Orthorhombic Tl2H2I3Br from first principles

Tl2H2I3Br was derived from TlHBr2 (I4/mcm; itself a constructed crystal) by replacing 75% of the Br by I in an ordered pattern.

The geometry is from r2SCAN (our DFT code, 500 eV cutoff) under symmetry constraints. Single-point runs followed with the hybrid HSE06 (VASP). Values from PBEsol (our DFT code) follow a separate relaxation.

Computing times, on virtual CPUs of a shared AMD EPYC server
Method | k-points | One run
r2SCAN (our DFT code) | 5×5×5 | 94 s on 1 CPU
PBEsol (our DFT code) | 5×5×5 | 57 s on 1 CPU
TPSS (VASP) | 5×5×5 | not given
HSE06 (VASP) | 3×3×3 | not given
One run is the wall time to compute the 8-atom cell from scratch, at fixed geometry with those k-points, plus any analysis of its bands, orbitals and charges, which differs between methods.

Spin-orbit coupling is left out of the properties listed below, though the crystal holds I and Tl. The formation energy's elemental references include the Br2 molecule and the I2 molecule.

The crystal is orthorhombic (Fmm2). Its primitive cell in POSCAR format:
Tl2H2I3Br
1.0
-3.9876 3.9876 4.1333
3.9876 -3.9876 4.1333
3.9759 3.9759 -4.1333
H I Br Tl
2 3 1 2
Direct
0.9763 0.4763 0.4527
0.506 0.006 0.512
0.1652 0.6652 0.8303
0.6767 0.8388 0.5155
0.3388 0.1767 0.5155
0.8372 0.3372 0.1744
0.7499 0.7499 0.9997
0.2499 0.2499 0.9997

At 0 K, r2SCAN finds a vibration that is very soft or unstable, though local-orbital PBEsol in the program SIESTA finds no imaginary vibration at the zone centre.

Property | r2SCAN | HSE06 | PBEsol
Band gap (eV) | 2.35 | 2.62 | 1.67
Formation energy (eV/atom) | −0.552 | n/a | −0.514
Volume per atom (Å³) | 32.77 | n/a | 30.60
Bulk modulus (GPa) | n/a | n/a | 16

In r2SCAN the gap is direct; the valence edge is mainly I p and Tl s; the conduction edge is mainly Tl p. MN12-L in the program VASP has no result, as it failed a test of convergence.